Relaxed structures: CuHg2AlSe4

A uniaxial stress strained CuHg2AlSe4 along [001]. Positive strain is tensile. Indices refer to the conventional cell of the ordered crystal (Cm). The atoms and the rest of the lattice relaxed, so that the only stress is the imposed one.

CuHg2AlSe4 (Cm), relaxed in SG4 (VASP):
{"group": "Cm", "cell": {"a": 15.279, "b": 4.088, "c": 7.068, "beta": 116.36}, "sites": [["Al", "2a", 0.4925, 0, 0.4666], ["Cu", "2a", 0.004, 0, 0.0209], ["Hg", "2a", 0.228, 0, 0.8467], ["Hg", "2a", 0.2518, 0.5, 0.4302], ["Se", "2a", 0.0388, 0, 0.7008], ["Se", "2a", 0.0585, 0.5, 0.2145], ["Se", "2a", 0.3185, 0, 0.2893], ["Se", "2a", 0.3305, 0.5, 0.8374]]}

CuHg2AlSe4 (Cm), relaxed in WC (SIESTA):
{"group": "Cm", "cell": {"a": 15.155, "b": 4.157, "c": 6.899, "beta": 116.67}, "sites": [["Al", "2a", 0.4859, 0, 0.4571], ["Cu", "2a", 0.0101, 0, 0.0398], ["Hg", "2a", 0.2193, 0, 0.7978], ["Hg", "2a", 0.2682, 0.5, 0.4511], ["Se", "2a", 0.0324, 0, 0.6961], ["Se", "2a", 0.0667, 0.5, 0.2266], ["Se", "2a", 0.3083, 0, 0.2714], ["Se", "2a", 0.3317, 0.5, 0.8666]]}

CuHg2AlSe4 (Cm), -1% uniaxial strain along [001], relaxed in r2SCAN (VASP):
{"group": "Cm", "cell": {"a": 15.429, "b": 4.128, "c": 7.071, "beta": 116.07}, "sites": [["Al", "2a", 0.007, 0.5, 0.5328], ["Cu", "2a", 0.4978, 0.5, 0.9868], ["Hg", "2a", 0.2539, 0, 0.5742], ["Hg", "2a", 0.268, 0.5, 0.1418], ["Se", "2a", 0.1701, 0, 0.1656], ["Se", "2a", 0.1784, 0.5, 0.6994], ["Se", "2a", 0.4442, 0, 0.7895], ["Se", "2a", 0.458, 0.5, 0.3036]]}

CuHg2AlSe4 (Cm), -1% uniaxial strain along [001], relaxed in PBEsol (VASP):
{"group": "Cm", "cell": {"a": 15.311, "b": 4.116, "c": 7.009, "beta": 116.18}, "sites": [["Al", "2a", 0.4931, 0, 0.4673], ["Cu", "2a", 0.0032, 0, 0.0134], ["Hg", "2a", 0.2315, 0, 0.8571], ["Hg", "2a", 0.2475, 0.5, 0.4265], ["Se", "2a", 0.0416, 0, 0.7007], ["Se", "2a", 0.0563, 0.5, 0.2071], ["Se", "2a", 0.3193, 0, 0.2975], ["Se", "2a", 0.3301, 0.5, 0.8368]]}

CuHg2AlSe4 (Cm), -1% uniaxial strain along [001], relaxed in SG4 (VASP):
{"group": "Cm", "cell": {"a": 15.271, "b": 4.105, "c": 6.997, "beta": 116.05}, "sites": [["Al", "2a", 0.4923, 0, 0.466], ["Cu", "2a", 0.0039, 0, 0.0202], ["Hg", "2a", 0.2276, 0, 0.8451], ["Hg", "2a", 0.2517, 0.5, 0.4306], ["Se", "2a", 0.0389, 0, 0.6999], ["Se", "2a", 0.0589, 0.5, 0.2124], ["Se", "2a", 0.3188, 0, 0.2912], ["Se", "2a", 0.3305, 0.5, 0.841]]}

CuHg2AlSe4 (Cm), -1% uniaxial strain along [001], relaxed in WC (SIESTA):
{"group": "Cm", "cell": {"a": 15.128, "b": 4.181, "c": 6.828, "beta": 116.34}, "sites": [["Al", "2a", 0.014, 0.5, 0.5456], ["Cu", "2a", 0.4902, 0.5, 0.9634], ["Hg", "2a", 0.2327, 0, 0.547], ["Hg", "2a", 0.28, 0.5, 0.1998], ["Se", "2a", 0.1682, 0, 0.1271], ["Se", "2a", 0.1914, 0.5, 0.7238], ["Se", "2a", 0.4333, 0, 0.7792], ["Se", "2a", 0.4675, 0.5, 0.3077]]}

CuHg2AlSe4 (Cm), +1% uniaxial strain along [001], relaxed in r2SCAN (VASP):
{"group": "Cm", "cell": {"a": 15.452, "b": 4.098, "c": 7.214, "beta": 116.66}, "sites": [["Al", "2a", 0.4933, 0, 0.4673], ["Cu", "2a", 0.0014, 0, 0.0207], ["Hg", "2a", 0.2316, 0, 0.8569], ["Hg", "2a", 0.2485, 0.5, 0.4261], ["Se", "2a", 0.041, 0, 0.6961], ["Se", "2a", 0.0564, 0.5, 0.2162], ["Se", "2a", 0.3208, 0, 0.2941], ["Se", "2a", 0.3296, 0.5, 0.829]]}

CuHg2AlSe4 (Cm), +1% uniaxial strain along [001], relaxed in PBEsol (VASP):
{"group": "Cm", "cell": {"a": 15.32, "b": 4.083, "c": 7.151, "beta": 116.74}, "sites": [["Al", "2a", 0.4934, 0, 0.4681], ["Cu", "2a", 0.0032, 0, 0.016], ["Hg", "2a", 0.232, 0, 0.859], ["Hg", "2a", 0.2484, 0.5, 0.4265], ["Se", "2a", 0.041, 0, 0.7021], ["Se", "2a", 0.056, 0.5, 0.2117], ["Se", "2a", 0.3185, 0, 0.2925], ["Se", "2a", 0.33, 0.5, 0.8305]]}

CuHg2AlSe4 (Cm), +1% uniaxial strain along [001], relaxed in SG4 (VASP):
{"group": "Cm", "cell": {"a": 15.287, "b": 4.072, "c": 7.138, "beta": 116.64}, "sites": [["Al", "2a", 0.4926, 0, 0.4672], ["Cu", "2a", 0.0039, 0, 0.0223], ["Hg", "2a", 0.2283, 0, 0.8478], ["Hg", "2a", 0.2522, 0.5, 0.4299], ["Se", "2a", 0.0386, 0, 0.7015], ["Se", "2a", 0.0584, 0.5, 0.2168], ["Se", "2a", 0.3181, 0, 0.287], ["Se", "2a", 0.3304, 0.5, 0.834]]}

CuHg2AlSe4 (Cm), +1% uniaxial strain along [001], relaxed in WC (SIESTA):
{"group": "Cm", "cell": {"a": 15.173, "b": 4.14, "c": 6.966, "beta": 116.94}, "sites": [["Al", "2a", 0.0137, 0.5, 0.5411], ["Cu", "2a", 0.4901, 0.5, 0.9586], ["Hg", "2a", 0.2318, 0, 0.5511], ["Hg", "2a", 0.2807, 0.5, 0.2009], ["Se", "2a", 0.1685, 0, 0.1392], ["Se", "2a", 0.1915, 0.5, 0.7308], ["Se", "2a", 0.4334, 0, 0.7704], ["Se", "2a", 0.4677, 0.5, 0.3016]]}

CuHg2AlSe4 (Cm), +2% uniaxial strain along [001], relaxed in r2SCAN (VASP) (doubtful):
{"group": "Cm", "cell": {"a": 15.468, "b": 4.096, "c": 7.285, "beta": 117.09}, "sites": [["Al", "2a", 0.4934, 0, 0.4654], ["Cu", "2a", 0.4988, 0.5, 0.0421], ["Hg", "2a", 0.2288, 0, 0.8459], ["Hg", "2a", 0.254, 0.5, 0.4264], ["Se", "2a", 0.0391, 0, 0.6907], ["Se", "2a", 0.0591, 0.5, 0.223], ["Se", "2a", 0.3201, 0, 0.2858], ["Se", "2a", 0.3292, 0.5, 0.8271]]}

CuHg2AlSe4 (Cm), +2% uniaxial strain along [001], relaxed in PBEsol (VASP):
{"group": "Cm", "cell": {"a": 15.325, "b": 4.068, "c": 7.222, "beta": 117.03}, "sites": [["Al", "2a", 0.4936, 0, 0.4686], ["Cu", "2a", 0.003, 0, 0.0186], ["Hg", "2a", 0.232, 0, 0.8588], ["Hg", "2a", 0.2493, 0.5, 0.4264], ["Se", "2a", 0.0405, 0, 0.7025], ["Se", "2a", 0.0561, 0.5, 0.2144], ["Se", "2a", 0.3182, 0, 0.2897], ["Se", "2a", 0.3298, 0.5, 0.8275]]}

CuHg2AlSe4 (Cm), +2% uniaxial strain along [001], relaxed in SG4 (VASP):
{"group": "Cm", "cell": {"a": 15.295, "b": 4.058, "c": 7.209, "beta": 116.97}, "sites": [["Al", "2a", 0.4928, 0, 0.4677], ["Cu", "2a", 0.0033, 0, 0.0272], ["Hg", "2a", 0.2279, 0, 0.8461], ["Hg", "2a", 0.2538, 0.5, 0.4294], ["Se", "2a", 0.038, 0, 0.7016], ["Se", "2a", 0.0588, 0.5, 0.2204], ["Se", "2a", 0.3178, 0, 0.2835], ["Se", "2a", 0.3302, 0.5, 0.8305]]}

CuHg2AlSe4 (Cm), +2% uniaxial strain along [001], relaxed in WC (SIESTA):
{"group": "Cm", "cell": {"a": 15.191, "b": 4.121, "c": 7.035, "beta": 117.23}, "sites": [["Al", "2a", 0.4866, 0, 0.4608], ["Cu", "2a", 0.0096, 0, 0.0443], ["Hg", "2a", 0.2191, 0, 0.7994], ["Hg", "2a", 0.2686, 0.5, 0.4468], ["Se", "2a", 0.0321, 0, 0.7008], ["Se", "2a", 0.0666, 0.5, 0.2333], ["Se", "2a", 0.3086, 0, 0.2662], ["Se", "2a", 0.3313, 0.5, 0.8549]]}

CuHg2AlSe4 (Cm), +2% uniaxial strain along [001], other dimensions held, relaxed in r2SCAN (VASP):
{"group": "Cm", "cell": {"a": 15.5, "b": 4.111, "c": 7.285, "beta": 116.8}, "sites": [["Al", "2a", 0.4935, 0, 0.4648], ["Cu", "2a", 0.4977, 0.5, 0.0435], ["Hg", "2a", 0.2289, 0, 0.8464], ["Hg", "2a", 0.254, 0.5, 0.4264], ["Se", "2a", 0.0395, 0, 0.689], ["Se", "2a", 0.0592, 0.5, 0.2218], ["Se", "2a", 0.3208, 0, 0.2872], ["Se", "2a", 0.329, 0.5, 0.8273]]}

CuHg2AlSe4 (Cm), +2% uniaxial strain along [001], other dimensions held, relaxed in PBEsol (VASP):
{"group": "Cm", "cell": {"a": 15.377, "b": 4.099, "c": 7.222, "beta": 116.91}, "sites": [["Al", "2a", 0.0062, 0.5, 0.5315], ["Cu", "2a", 0.4977, 0.5, 0.982], ["Hg", "2a", 0.2514, 0, 0.5746], ["Hg", "2a", 0.2669, 0.5, 0.1392], ["Se", "2a", 0.1706, 0, 0.1726], ["Se", "2a", 0.1814, 0.5, 0.7077], ["Se", "2a", 0.4444, 0, 0.7875], ["Se", "2a", 0.4587, 0.5, 0.2984]]}

CuHg2AlSe4 (Cm), +2% uniaxial strain along [001], other dimensions held, relaxed in SG4 (VASP):
{"group": "Cm", "cell": {"a": 15.339, "b": 4.088, "c": 7.209, "beta": 116.79}, "sites": [["Al", "2a", 0.0069, 0.5, 0.5325], ["Cu", "2a", 0.4974, 0.5, 0.9734], ["Hg", "2a", 0.2472, 0, 0.5716], ["Hg", "2a", 0.2709, 0.5, 0.1512], ["Se", "2a", 0.1703, 0, 0.1697], ["Se", "2a", 0.1817, 0.5, 0.7136], ["Se", "2a", 0.4418, 0, 0.782], ["Se", "2a", 0.4612, 0.5, 0.2995]]}

CuHg2AlSe4 (Cm), +2% uniaxial strain along [001], other dimensions held, relaxed in WC (SIESTA):
{"group": "Cm", "cell": {"a": 15.213, "b": 4.158, "c": 7.034, "beta": 117.1}, "sites": [["Al", "2a", 0.4868, 0, 0.4603], ["Cu", "2a", 0.0093, 0, 0.0437], ["Hg", "2a", 0.2204, 0, 0.8024], ["Hg", "2a", 0.2677, 0.5, 0.4463], ["Se", "2a", 0.0328, 0, 0.699], ["Se", "2a", 0.0658, 0.5, 0.2299], ["Se", "2a", 0.3088, 0, 0.2697], ["Se", "2a", 0.331, 0.5, 0.8551]]}
